Relaxed structures from a DFT study of the etch step (*O)Si(CH3)3 + COF2(g) → (*O)SiF(CH3)2 + CH3(COF)(g) (COF2 replacing CH3) on α-cristobalite SiO2(101) with 2.4 OSiMe3 and 2.4 OH per nm²

They can include metastable forms and reference structures, such as a clean host or a free molecule. Learned potentials proposed many of the starting structures, and made any amorphous part.

A slab (C13F2H48O65Si36), relaxed in r2SCAN+rVV10 with the first 40 atoms held:
164
Lattice="12.8567 0 0 -2.0524 12.6918 0 0 0 25" pbc="T T F"
H 7.08 2.814 6
H 3.353 5.987 6
H -0.375 9.16 6
H 8.755 12.333 6
H 1.73 0.184 6.474
H 10.859 3.357 6.474
H 7.132 6.53 6.474
H 3.405 9.703 6.474
O 5.86 1.102 7.332
O 2.133 4.275 7.332
O 11.262 7.448 7.332
O 7.535 10.621 7.332
Si 6.589 2.542 7.355
Si 2.862 5.715 7.355
Si -0.866 8.888 7.355
Si 8.264 12.061 7.355
Si 2.254 0.295 7.843
O 9.267 0.518 7.774
Si 11.383 3.467 7.843
O 5.539 3.691 7.774
Si 7.656 6.64 7.843
O 1.812 6.864 7.774
Si 3.929 9.813 7.843
O 10.941 10.037 7.774
O 0 2.816 7.898
O 9.129 5.989 7.898
O 5.402 9.162 7.898
O 1.675 12.335 7.898
Si 5.232 0.017 8.345
O 2.383 1.84 8.29
Si 1.505 3.19 8.345
O 11.512 5.013 8.29
Si 10.634 6.363 8.345
O 7.785 8.186 8.29
Si 6.907 9.536 8.345
O 4.058 11.358 8.29
O 7.806 2.577 8.414
O 4.078 5.75 8.414
O 0.351 8.923 8.414
O 9.481 12.096 8.414
Si 9.103 1.721 8.837
Si 1.648 8.07 8.833
Si 10.779 11.238 8.846
O 10.41 2.671 8.867
Si 5.377 4.889 8.856
O 6.68 5.846 8.865
O 2.956 9.017 8.866
O -0.773 12.192 8.866
O 5.285 0.66 9.825
O 10.675 6.979 9.836
O 6.931 10.154 9.844
O 1.522 3.802 9.851
O 8.886 1.114 10.313
O 5.196 4.292 10.347
O 1.416 7.481 10.311
O 10.587 10.641 10.333
O 2.11 11.451 11.208
Si 4.819 0.235 11.307
O 0.392 1.94 11.287
O 9.516 5.13 11.277
Si 10.204 6.591 11.331
O 5.864 8.275 11.314
Si 1.069 3.405 11.352
Si 6.508 9.755 11.352
O 3.623 6.938 11.648
O 11.065 0.55 11.715
Si 2.136 7.542 11.749
Si 9.583 1.182 11.764
O 3.708 1.273 11.846
O 7.333 3.763 11.839
Si 5.827 4.346 11.84
O 9.133 7.677 11.844
O -0.093 10.104 11.758
Si -1.592 10.699 11.799
O -0.014 4.453 11.937
O 5.403 10.791 11.925
O 6.077 0.282 12.315
Si 12.538 0.889 12.29
O 9.699 2.706 12.297
Si 8.843 4.087 12.318
O 11.478 6.636 12.324
Si 5.076 7.253 12.293
O 2.246 9.057 12.315
O 7.778 9.842 12.344
Si 1.409 10.436 12.257
O -1.495 12.225 12.339
O 2.326 3.431 12.364
O 5.881 5.863 12.392
O 8.682 0.319 12.781
O 4.914 3.435 12.814
Si -0.112 5.787 12.849
O 1.245 6.659 12.752
O 10.369 9.825 12.809
Si 5.286 12.115 12.847
Si 3.576 2.532 12.858
Si 9.019 8.932 12.852
O 12.499 1.435 13.817
O 8.865 4.707 13.813
O 4.947 7.852 13.796
O 1.461 11.052 13.759
H 4.575 8.733 13.898
H 0.994 11.878 13.918
H 11.97 2.208 14.038
O 3.336 1.965 14.339
H 9.447 4.266 14.442
O -0.289 5.436 14.414
O 8.783 8.423 14.351
O 5.075 11.715 14.393
H 7.478 2.085 14.577
H 0.159 8.603 14.615
H 5.754 1.846 14.842
H 11.355 8.152 14.997
H 1.045 3.593 15.202
H 2.46 6.863 15.178
C 6.736 1.723 15.296
H 9.16 11.331 15.329
H -0.752 12.481 15.255
C -0.476 8.132 15.369
O 10.516 3.049 15.517
H 6.245 9.883 15.45
Si 0.096 6.397 15.725
H 9.57 0.385 15.829
Si 2.642 1.782 15.83
Si 5.08 12.657 15.765
Si 8.524 8.99 15.884
H 10.546 10.381 15.852
C 2.038 0.03 16.027
C 1.185 2.916 16.044
C 1.934 6.428 16.03
H 6.21 8.21 16
C 9.49 10.578 16.05
H 0.761 11.956 16.03
H 0.273 2.33 16.148
C 6.696 9.177 16.149
H 6.783 2.382 16.167
H 2.36 5.442 16.217
H -0.425 8.757 16.266
C 8.827 0.011 16.54
H 2.876 11.809 16.491
C 10.283 2.955 16.67
H 8.801 6.721 16.792
H 1.313 3.516 16.946
H 2.149 7.055 16.901
H 7.117 11.734 16.896
C 3.879 11.834 16.92
H 4.277 3.23 16.983
H 10.974 5.598 16.968
H 9.41 11.015 17.048
H -0.539 12.652 16.985
C 3.898 2.215 17.135
C 9.142 7.716 17.09
H 4.194 10.798 17.076
H 4.748 1.538 17.157
C -0.813 5.656 17.178
H 10.229 7.703 17.154
H 6.481 9.512 17.167
F 9.258 3.489 17.283
H 8.795 0.683 17.404
H -0.437 4.657 17.401
F 11.002 2.305 17.545
H 3.827 12.32 17.896
H 3.417 2.184 18.117
H -0.692 6.265 18.076
H 8.75 7.918 18.09

A slab (C11FH45O64Si36), relaxed in r2SCAN+rVV10 with the first 40 atoms held:
157
Lattice="12.8567 0 0 -2.0524 12.6918 0 0 0 25" pbc="T T F"
H 7.08 2.814 6
H 3.353 5.987 6
H -0.375 9.16 6
H 8.755 12.333 6
H 1.73 0.184 6.474
H 10.859 3.357 6.474
H 7.132 6.53 6.474
H 3.405 9.703 6.474
O 5.86 1.102 7.332
O 2.133 4.275 7.332
O 11.262 7.448 7.332
O 7.535 10.621 7.332
Si 6.589 2.542 7.355
Si 2.862 5.715 7.355
Si -0.866 8.888 7.355
Si 8.264 12.061 7.355
Si 2.254 0.295 7.843
O 9.267 0.518 7.774
Si 11.383 3.467 7.843
O 5.539 3.691 7.774
Si 7.656 6.64 7.843
O 1.812 6.864 7.774
Si 3.929 9.813 7.843
O 10.941 10.037 7.774
O 0 2.816 7.898
O 9.129 5.989 7.898
O 5.402 9.162 7.898
O 1.675 12.335 7.898
Si 5.232 0.017 8.345
O 2.383 1.84 8.29
Si 1.505 3.19 8.345
O 11.512 5.013 8.29
Si 10.634 6.363 8.345
O 7.785 8.186 8.29
Si 6.907 9.536 8.345
O 4.058 11.358 8.29
O 7.806 2.577 8.414
O 4.078 5.75 8.414
O 0.351 8.923 8.414
O 9.481 12.096 8.414
Si 9.103 1.72 8.838
Si 1.649 8.071 8.837
O 10.408 2.673 8.866
Si 5.376 4.892 8.853
O 6.683 5.843 8.865
O 2.957 9.017 8.866
Si 10.777 11.237 8.851
O -0.773 12.189 8.865
O 5.326 0.622 9.836
O 1.51 3.801 9.85
O 10.675 6.963 9.848
O 6.938 10.168 9.832
O 8.888 1.107 10.31
O 1.419 7.5 10.323
O 10.563 10.66 10.344
O 5.162 4.329 10.351
O 1.917 11.549 11.223
Si 4.729 0.284 11.292
O 0.246 2.018 11.293
Si 0.986 3.456 11.339
O 9.398 5.201 11.316
Si 10.13 6.639 11.332
O 5.709 8.359 11.264
Si 6.401 9.821 11.311
O 3.673 1.445 11.656
Si 9.499 1.233 11.796
O 3.529 6.98 11.813
Si 2.052 7.622 11.799
O 9.074 7.78 11.764
Si -1.687 10.758 11.842
O 5.318 10.926 11.777
O 10.968 0.57 11.864
O 7.238 3.777 11.88
Si 5.758 4.42 11.854
O -0.07 4.567 11.857
O -0.206 10.119 11.871
Si 12.465 0.961 12.344
O 9.638 2.775 12.253
Si 8.747 4.125 12.337
Si 5.022 7.338 12.32
O 2.17 9.152 12.317
Si 1.299 10.516 12.311
O -1.572 12.293 12.345
O 5.889 0.274 12.418
O 2.208 3.466 12.397
O 5.851 5.953 12.374
O 11.333 6.65 12.414
O 7.621 9.871 12.366
O 8.503 0.447 12.787
Si 3.509 2.588 12.787
O 4.795 3.568 12.833
O 1.096 6.79 12.785
Si 8.896 8.991 12.819
O 10.213 9.925 12.84
Si 5.173 12.15 12.831
Si -0.2 5.83 12.861
O 5.028 7.988 13.811
O 1.382 11.137 13.806
O 12.504 1.545 13.858
O 8.668 4.66 13.855
H 4.638 8.862 13.915
H 1.152 12.063 13.937
H 12.224 2.452 14.013
O 3.315 1.836 14.19
H 9.394 5.105 14.308
O 8.622 8.428 14.296
O 5.067 11.58 14.332
O -0.318 5.361 14.402
H 8.124 12.365 14.742
H 0.493 8.558 14.94
H 2.541 6.214 14.978
H -1.226 8.168 14.996
H 6.825 6.014 15.063
H 7.978 10.643 15.095
H 7.897 1.629 15.522
F 9.785 6.479 15.507
C -0.275 8.035 15.515
C 7.74 11.641 15.463
Si 0.176 6.237 15.75
Si 8.603 7.577 15.676
Si 5.915 11.862 15.742
Si 3.399 2.005 15.839
H 5.631 3.065 15.806
H 4.367 4.285 15.789
H 1.286 3.274 15.853
C 2.03 6.125 15.94
C 7.04 6.644 15.927
H 2.696 12.619 15.944
H 6.19 7.31 16.072
C 4.655 3.325 16.221
C 7.659 0.914 16.315
H 1.016 1.595 16.298
C 1.691 2.442 16.433
H 2.343 5.193 16.411
H 8.284 11.789 16.4
H 1.03 12.311 16.423
C 3.903 0.338 16.501
H -0.35 8.536 16.484
H 6.626 1.079 16.622
H 2.381 6.946 16.572
H 5.447 9.59 16.589
H 7.131 5.999 16.805
H 9.954 9.268 16.846
C 5.261 10.605 16.949
C 9.087 8.654 17.094
H 4.182 10.717 17.083
H 8.301 1.149 17.168
C -0.637 5.468 17.235
H 11.139 5.597 17.23
H 4.774 3.466 17.299
H -0.42 4.399 17.281
H 8.268 9.321 17.369
H 1.682 2.727 17.488
H 4.188 0.397 17.555
H 5.733 10.704 17.93
H 9.333 8.047 17.969
H -0.241 5.922 18.148

A slab (C11FH45O64Si36), relaxed in r2SCAN+rVV10 with the first 40 atoms held:
157
Lattice="12.8567 0 0 -2.0524 12.6918 0 0 0 25" pbc="T T F"
H 7.08 2.814 6
H 3.353 5.987 6
H -0.375 9.16 6
H 8.755 12.333 6
H 1.73 0.184 6.474
H 10.859 3.357 6.474
H 7.132 6.53 6.474
H 3.405 9.703 6.474
O 5.86 1.102 7.332
O 2.133 4.275 7.332
O 11.262 7.448 7.332
O 7.535 10.621 7.332
Si 6.589 2.542 7.355
Si 2.862 5.715 7.355
Si -0.866 8.888 7.355
Si 8.264 12.061 7.355
Si 2.254 0.295 7.843
O 9.267 0.518 7.774
Si 11.383 3.467 7.843
O 5.539 3.691 7.774
Si 7.656 6.64 7.843
O 1.812 6.864 7.774
Si 3.929 9.813 7.843
O 10.941 10.037 7.774
O 0 2.816 7.898
O 9.129 5.989 7.898
O 5.402 9.162 7.898
O 1.675 12.335 7.898
Si 5.232 0.017 8.345
O 2.383 1.84 8.29
Si 1.505 3.19 8.345
O 11.512 5.013 8.29
Si 10.634 6.363 8.345
O 7.785 8.186 8.29
Si 6.907 9.536 8.345
O 4.058 11.358 8.29
O 7.806 2.577 8.414
O 4.078 5.75 8.414
O 0.351 8.923 8.414
O 9.481 12.096 8.414
Si 9.103 1.72 8.838
Si 1.65 8.071 8.837
O 10.408 2.673 8.866
Si 5.376 4.892 8.853
O 6.683 5.843 8.865
O 2.957 9.017 8.866
Si 10.777 11.237 8.852
O -0.773 12.189 8.865
O 5.326 0.622 9.836
O 1.511 3.802 9.85
O 10.676 6.961 9.849
O 6.939 10.168 9.831
O 8.887 1.107 10.31
O 1.419 7.501 10.323
O 10.562 10.66 10.344
O 5.161 4.33 10.351
O 1.916 11.551 11.223
Si 4.73 0.284 11.292
O 0.245 2.02 11.291
Si 0.986 3.457 11.339
O 9.397 5.202 11.319
Si 10.131 6.639 11.333
O 5.709 8.359 11.26
Si 6.402 9.82 11.31
O 3.676 1.447 11.655
Si 9.498 1.234 11.796
O 3.529 6.983 11.811
Si 2.052 7.624 11.799
O 9.077 7.782 11.765
Si -1.688 10.76 11.842
O 5.318 10.924 11.776
O 10.968 0.572 11.862
O 7.235 3.778 11.88
Si 5.756 4.422 11.854
O -0.069 4.568 11.858
O -0.207 10.121 11.872
Si 12.464 0.962 12.342
O 9.635 2.775 12.254
Si 8.744 4.125 12.339
Si 5.023 7.34 12.319
O 2.169 9.154 12.317
Si 1.298 10.518 12.311
O -1.572 12.295 12.343
O 5.891 0.272 12.417
O 2.207 3.465 12.397
O 5.851 5.955 12.374
O 11.334 6.651 12.414
O 7.62 9.869 12.366
O 8.504 0.445 12.786
Si 3.509 2.588 12.787
O 4.793 3.572 12.834
O 1.096 6.792 12.785
Si 8.897 8.992 12.821
O 10.211 9.929 12.841
Si 5.174 12.147 12.831
Si -0.199 5.831 12.862
O 5.029 7.993 13.808
O 1.381 11.139 13.806
O 12.503 1.547 13.856
O 8.661 4.659 13.857
H 4.649 8.872 13.91
H 1.15 12.065 13.938
H 12.229 2.455 14.011
O 3.317 1.833 14.19
H 9.388 5.097 14.314
O 8.623 8.43 14.299
O 5.071 11.576 14.332
O -0.317 5.362 14.403
H 8.129 12.378 14.735
H 0.476 8.56 14.932
H 2.54 6.279 15
H -1.242 8.169 14.998
H 6.819 6.02 15.062
H 7.989 10.656 15.086
H 7.872 1.631 15.496
F 9.78 6.477 15.51
C -0.289 8.039 15.513
C 7.748 11.652 15.455
Si 8.601 7.577 15.677
Si 5.923 11.867 15.738
Si 3.387 2.01 15.838
H 5.625 3.064 15.84
H 1.269 3.273 15.828
H 4.363 4.286 15.768
Si 0.168 6.243 15.752
C 7.036 6.647 15.927
C 2.021 6.139 15.951
H 2.682 12.625 15.958
H 6.186 7.314 16.077
C 4.639 3.333 16.225
C 7.656 0.922 16.301
H 1.002 1.599 16.291
C 1.675 2.449 16.419
H 2.34 5.191 16.383
H 8.293 11.801 16.392
H 1.014 12.319 16.429
C 3.887 0.345 16.51
H -0.357 8.544 16.48
H 6.626 1.076 16.622
H 2.356 6.934 16.624
H 5.465 9.599 16.597
H 7.127 5.999 16.803
H 9.952 9.271 16.844
C 5.279 10.615 16.955
H 8.307 1.176 17.141
C 9.087 8.654 17.095
H 4.202 10.725 17.097
C -0.646 5.47 17.235
H 11.126 5.568 17.211
H 4.731 3.494 17.302
H -0.401 4.407 17.296
H 8.268 9.319 17.374
H 1.663 2.746 17.471
H 4.167 0.408 17.565
H 5.759 10.718 17.932
H 9.338 8.048 17.969
H -0.278 5.944 18.148

A slab (C11FH45O64Si36), relaxed in r2SCAN+rVV10 with the first 40 atoms held:
157
Lattice="12.8567 0 0 -2.0524 12.6918 0 0 0 25" pbc="T T F"
H 7.08 2.814 6
H 3.353 5.987 6
H -0.375 9.16 6
H 8.755 12.333 6
H 1.73 0.184 6.474
H 10.859 3.357 6.474
H 7.132 6.53 6.474
H 3.405 9.703 6.474
O 5.86 1.102 7.332
O 2.133 4.275 7.332
O 11.262 7.448 7.332
O 7.535 10.621 7.332
Si 6.589 2.542 7.355
Si 2.862 5.715 7.355
Si -0.866 8.888 7.355
Si 8.264 12.061 7.355
Si 2.254 0.295 7.843
O 9.267 0.518 7.774
Si 11.383 3.467 7.843
O 5.539 3.691 7.774
Si 7.656 6.64 7.843
O 1.812 6.864 7.774
Si 3.929 9.813 7.843
O 10.941 10.037 7.774
O 0 2.816 7.898
O 9.129 5.989 7.898
O 5.402 9.162 7.898
O 1.675 12.335 7.898
Si 5.232 0.017 8.345
O 2.383 1.84 8.29
Si 1.505 3.19 8.345
O 11.512 5.013 8.29
Si 10.634 6.363 8.345
O 7.785 8.186 8.29
Si 6.907 9.536 8.345
O 4.058 11.358 8.29
O 7.806 2.577 8.414
O 4.078 5.75 8.414
O 0.351 8.923 8.414
O 9.481 12.096 8.414
Si 9.103 1.72 8.838
Si 1.65 8.071 8.837
O 10.408 2.673 8.866
Si 5.376 4.892 8.853
O 6.683 5.843 8.865
O 2.957 9.017 8.866
Si 10.777 11.238 8.851
O -0.773 12.189 8.865
O 5.327 0.622 9.836
O 1.511 3.802 9.849
O 10.675 6.963 9.848
O 6.936 10.169 9.831
O 8.887 1.107 10.309
O 1.419 7.501 10.324
O 10.563 10.66 10.345
O 5.163 4.329 10.351
O 1.923 11.547 11.223
Si 4.733 0.283 11.292
O 0.25 2.018 11.292
Si 0.989 3.456 11.34
O 9.403 5.202 11.323
Si 10.135 6.641 11.334
O 5.718 8.358 11.267
Si 6.404 9.822 11.312
O 3.675 1.442 11.657
Si 9.502 1.232 11.793
O 3.534 6.983 11.807
Si 2.056 7.621 11.799
O 9.079 7.782 11.768
Si -1.684 10.759 11.841
O 5.319 10.923 11.781
O 10.971 0.57 11.858
O 7.241 3.776 11.878
Si 5.761 4.418 11.853
O -0.067 4.566 11.86
O -0.203 10.12 11.868
Si 12.467 0.96 12.341
O 9.641 2.774 12.251
Si 8.749 4.123 12.339
Si 5.026 7.336 12.32
O 2.172 9.151 12.319
Si 1.302 10.516 12.31
O -1.568 12.294 12.343
O 5.893 0.273 12.419
O 2.212 3.466 12.395
O 5.854 5.951 12.374
O 11.341 6.655 12.411
O 7.628 9.877 12.361
O 8.507 0.446 12.785
Si 3.512 2.586 12.786
O 4.8 3.565 12.832
O 1.104 6.786 12.787
Si 8.9 8.995 12.819
O 10.218 9.927 12.842
Si 5.176 12.149 12.833
Si -0.195 5.831 12.862
O 5.028 7.983 13.812
O 1.383 11.138 13.805
O 12.502 1.544 13.855
O 8.668 4.651 13.86
H 4.63 8.854 13.918
H 1.152 12.064 13.935
H 12.21 2.447 14.01
O 3.316 1.835 14.19
H 9.389 5.105 14.31
O 8.616 8.437 14.296
O 5.074 11.585 14.337
O -0.318 5.364 14.403
H 8.135 12.388 14.732
H 0.488 8.56 14.947
H 2.538 6.277 15.014
H -1.232 8.173 14.993
H 6.827 6.017 15.06
H 7.997 10.666 15.093
H 7.904 1.645 15.506
F 9.787 6.485 15.494
C -0.285 8.039 15.518
C 7.755 11.665 15.457
Si 8.604 7.58 15.672
Si 5.93 11.879 15.74
Si 3.395 2.005 15.838
H 5.624 3.075 15.812
H 1.275 3.263 15.846
H 4.355 4.29 15.786
Si 0.164 6.241 15.755
C 7.045 6.642 15.927
H 2.698 12.624 15.943
C 2.016 6.133 15.962
H 6.193 7.303 16.084
C 4.645 3.331 16.222
C 7.664 0.933 16.302
H 1.013 1.584 16.296
C 1.684 2.436 16.43
H 2.333 5.182 16.39
H 8.301 11.82 16.392
H 1.034 12.312 16.426
C 3.905 0.34 16.502
H -0.363 8.541 16.486
H 6.629 1.095 16.602
H 2.35 6.924 16.641
H 5.477 9.611 16.603
H 7.144 5.99 16.8
H 9.955 9.274 16.837
C 5.292 10.627 16.961
C 9.092 8.656 17.09
H 4.215 10.735 17.11
H 8.3 1.176 17.157
C -0.657 5.465 17.233
H 11.116 5.574 17.211
H 4.759 3.476 17.3
H -0.422 4.4 17.286
H 8.272 9.321 17.37
H 1.673 2.724 17.484
H 4.192 0.402 17.555
H 5.778 10.732 17.934
H 9.346 8.051 17.964
H -0.284 5.929 18.15

A slab (C11FH45O64Si36), relaxed in r2SCAN+rVV10 with the first 40 atoms held:
157
Lattice="12.8567 0 0 -2.0524 12.6918 0 0 0 25" pbc="T T F"
H 7.08 2.814 6
H 3.353 5.987 6
H -0.375 9.16 6
H 8.755 12.333 6
H 1.73 0.184 6.474
H 10.859 3.357 6.474
H 7.132 6.53 6.474
H 3.405 9.703 6.474
O 5.86 1.102 7.332
O 2.133 4.275 7.332
O 11.262 7.448 7.332
O 7.535 10.621 7.332
Si 6.589 2.542 7.355
Si 2.862 5.715 7.355
Si -0.866 8.888 7.355
Si 8.264 12.061 7.355
Si 2.254 0.294 7.843
O 9.266 0.518 7.774
Si 11.383 3.467 7.843
O 5.539 3.691 7.774
Si 7.656 6.64 7.843
O 1.812 6.864 7.774
Si 3.929 9.813 7.843
O 10.942 10.037 7.774
O 0 2.816 7.898
O 9.129 5.989 7.898
O 5.402 9.162 7.898
O 1.675 12.335 7.898
Si 5.232 0.017 8.345
O 2.383 1.84 8.29
Si 1.505 3.19 8.345
O 11.512 5.013 8.29
Si 10.634 6.363 8.345
O 7.785 8.186 8.29
Si 6.907 9.536 8.345
O 4.058 11.358 8.29
O 7.806 2.577 8.414
O 4.078 5.75 8.414
O 0.351 8.923 8.414
O 9.48 12.096 8.414
Si 9.103 1.723 8.837
Si 5.375 4.891 8.85
Si 1.649 8.068 8.844
O 10.411 2.671 8.867
O 6.681 5.843 8.867
O 2.957 9.017 8.865
Si 10.777 11.236 8.853
O -0.774 12.19 8.866
O 5.291 0.632 9.838
O 1.522 3.806 9.847
O 10.676 6.988 9.832
O 6.947 10.156 9.837
O 8.869 1.14 10.318
O 5.165 4.304 10.339
O 1.442 7.492 10.333
O 10.574 10.651 10.345
O 2.035 11.476 11.25
Si 4.792 0.238 11.32
O 0.391 1.953 11.297
Si 1.066 3.42 11.349
O 9.51 5.132 11.263
Si 10.193 6.596 11.319
O 5.801 8.292 11.278
Si 6.458 9.768 11.323
O 11.035 0.588 11.713
Si 9.547 1.204 11.777
O 3.703 1.321 11.812
O 7.314 3.767 11.788
Si 5.814 4.362 11.819
O 3.594 6.96 11.776
Si 2.103 7.572 11.805
O 9.098 7.673 11.818
O -0.154 10.117 11.83
Si -1.65 10.717 11.835
O 5.356 10.828 11.833
O -0.022 4.475 11.915
Si 12.503 0.926 12.303
O 9.659 2.724 12.332
Si 8.812 4.099 12.299
O 11.446 6.646 12.332
Si 5.082 7.278 12.316
Si 1.348 10.471 12.322
O 6.023 0.267 12.365
O 2.324 3.465 12.36
O 5.903 5.884 12.37
O 2.184 9.089 12.362
O 7.697 9.824 12.355
O -1.57 12.239 12.38
O 8.635 0.329 12.767
Si 3.576 2.561 12.841
O 4.912 3.475 12.818
O 1.196 6.684 12.791
Si 8.95 8.925 12.83
O 10.284 9.832 12.823
Si 5.257 12.096 12.836
Si -0.145 5.786 12.858
O 12.433 1.518 13.811
O 8.84 4.694 13.811
O 5.101 7.849 13.831
O 1.392 11.101 13.817
H 12.054 2.391 13.945
H 1.087 12.005 13.943
H 8.321 5.486 13.981
H 4.952 8.778 14.033
O 3.338 1.963 14.314
O 8.686 8.344 14.309
O -0.356 5.375 14.399
O 5.12 11.587 14.351
H -0.053 8.499 14.617
H 7.657 2.016 14.922
H 11.095 8.154 14.882
H 5.972 1.526 15.093
H 9.901 0.129 15.242
H 6.564 6.289 15.238
C -0.77 8.076 15.326
H 0.914 3.535 15.481
H 3.871 4.787 15.49
C 6.957 1.467 15.559
H 2.132 6.703 15.688
Si 7.921 8.276 15.747
F 6.685 9.296 15.679
Si -0.303 6.331 15.771
Si 5.471 12.39 15.773
Si 3.115 2.457 15.889
H 0.734 1.868 16.025
H 5.217 3.75 15.96
C 7.241 6.586 16.043
C 7.305 12.414 16.097
C 1.308 2.785 16.169
C 4.166 3.972 16.157
H 8.026 5.834 16.153
H -0.749 8.712 16.215
H 7.695 11.421 16.314
H 6.913 1.991 16.518
H 10.356 5.504 16.518
C 1.426 6.375 16.456
H 3.124 0.124 16.687
H 1.764 5.412 16.837
H 9.522 9.811 16.816
H 3.501 11.353 16.845
H 9.571 0.364 16.957
H 4.697 0.868 16.979
C 3.623 1.048 16.99
C 11.355 5.546 16.957
H 6.656 6.579 16.966
C 9.046 8.867 17.086
C 4.555 11.472 17.103
H 1.14 3.135 17.191
H 4.084 4.342 17.182
H 11.657 4.52 17.18
H 4.985 10.476 17.222
H 1.478 7.097 17.275
H 9.835 8.138 17.276
H 11.295 6.091 17.903
H 3.329 1.254 18.022
H 8.492 9.016 18.015
H 4.613 11.984 18.067

A slab (C11FH45O64Si36), relaxed in r2SCAN+rVV10 with the first 40 atoms held:
157
Lattice="12.8567 0 0 -2.0524 12.6918 0 0 0 25" pbc="T T F"
H 7.08 2.814 6
H 3.353 5.987 6
H -0.375 9.16 6
H 8.755 12.333 6
H 1.73 0.184 6.474
H 10.859 3.357 6.474
H 7.132 6.53 6.474
H 3.405 9.703 6.474
O 5.86 1.102 7.332
O 2.133 4.275 7.332
O 11.262 7.448 7.332
O 7.535 10.621 7.332
Si 6.589 2.542 7.355
Si 2.862 5.715 7.355
Si -0.866 8.888 7.355
Si 8.264 12.061 7.355
Si 2.254 0.295 7.843
O 9.267 0.518 7.774
Si 11.383 3.467 7.843
O 5.539 3.691 7.774
Si 7.656 6.64 7.843
O 1.812 6.864 7.774
Si 3.929 9.813 7.843
O 10.941 10.037 7.774
O 0 2.816 7.898
O 9.129 5.989 7.898
O 5.402 9.162 7.898
O 1.675 12.335 7.898
Si 5.232 0.017 8.345
O 2.383 1.84 8.29
Si 1.505 3.19 8.345
O 11.512 5.013 8.29
Si 10.634 6.363 8.345
O 7.785 8.186 8.29
Si 6.907 9.536 8.345
O 4.058 11.358 8.29
O 7.806 2.577 8.414
O 4.078 5.75 8.414
O 0.351 8.923 8.414
O 9.481 12.096 8.414
Si 9.102 1.721 8.837
Si 1.649 8.069 8.836
Si 10.779 11.238 8.846
O 10.41 2.671 8.867
Si 5.377 4.889 8.855
O 6.681 5.844 8.865
O 2.956 9.018 8.865
O -0.773 12.192 8.866
O 5.28 0.655 9.829
O 1.531 3.817 9.842
O 10.672 6.968 9.839
O 6.924 10.157 9.843
O 8.876 1.118 10.312
O 5.197 4.292 10.348
O 1.428 7.479 10.316
O 10.586 10.648 10.335
O 0.411 1.933 11.246
O 2.123 11.439 11.216
Si 4.83 0.223 11.316
Si 1.078 3.403 11.336
O 9.56 5.106 11.317
Si 10.228 6.579 11.342
O 5.891 8.247 11.299
Si 6.509 9.737 11.346
O 11.071 0.562 11.68
O 3.637 6.948 11.668
Si 9.579 1.168 11.761
O 7.329 3.745 11.848
Si 5.823 4.337 11.842
Si 2.141 7.534 11.76
O 9.144 7.657 11.849
O -0.093 10.12 11.757
Si -1.593 10.708 11.801
O 3.723 1.254 11.878
O -0.012 4.438 11.931
O 5.392 10.748 11.94
O 6.098 0.261 12.314
Si 12.539 0.905 12.261
O 9.667 2.682 12.327
O 2.335 3.423 12.346
Si 8.838 4.077 12.331
O 11.511 6.645 12.315
Si 5.096 7.25 12.3
O 2.234 9.048 12.33
O 7.788 9.833 12.325
Si 1.409 10.434 12.267
O 5.887 5.85 12.406
O -1.515 12.23 12.357
O 8.703 0.265 12.762
O 4.914 3.428 12.821
O 1.267 6.629 12.757
Si 9.025 8.926 12.834
O 10.373 9.82 12.805
Si 3.572 2.526 12.872
Si -0.099 5.769 12.854
Si 5.295 12.081 12.853
O 12.479 1.507 13.768
O 8.903 4.767 13.796
O 5.007 7.869 13.798
O 1.458 11.051 13.766
H 12.118 2.391 13.886
H 4.587 8.728 13.905
H 0.99 11.875 13.932
O 8.772 8.43 14.339
O 3.304 1.993 14.358
O -0.291 5.386 14.402
O 5.096 11.701 14.405
H 7.499 2.056 14.469
H 8.353 4.435 14.506
H 0.184 8.56 14.669
H 5.791 1.848 14.854
H 11.337 8.128 14.869
C 6.8 1.736 15.249
H 1.002 3.611 15.304
C -0.538 8.089 15.342
H 9.271 11.315 15.349
H -0.687 12.449 15.324
H 2.354 6.697 15.373
H 9.669 0.387 15.664
H 6.328 9.771 15.701
Si -0.055 6.341 15.759
H 10.67 10.346 15.799
Si 5.178 12.682 15.753
Si 2.63 1.807 15.862
Si 8.646 8.987 15.869
C 9.625 10.546 16.039
C 2.11 0.031 16.078
H 0.217 2.247 16.093
H 6.909 2.416 16.099
C 1.116 2.865 16.09
H 0.867 11.993 16.057
C 1.754 6.356 16.22
H 6.404 8.088 16.206
H -0.578 8.691 16.254
C 6.865 9.068 16.341
C 8.963 0.045 16.425
H 2.14 5.389 16.54
H 2.999 11.881 16.603
H 10.669 5.697 16.78
F 9.33 7.876 16.798
H 7.252 11.773 16.798
H 4.231 3.333 16.963
H 1.166 3.392 17.045
H 1.913 7.065 17.038
H 9.578 10.957 17.049
C 4.019 11.92 16.989
H -0.439 12.628 17.048
H 4.783 1.663 17.115
C 3.903 2.303 17.127
C 11.715 5.627 17.083
H 4.333 10.892 17.191
H 9.006 0.755 17.256
H 11.952 4.579 17.271
H 6.734 9.374 17.381
H 4.01 12.46 17.938
H 11.821 6.177 18.022
H 3.463 2.25 18.126
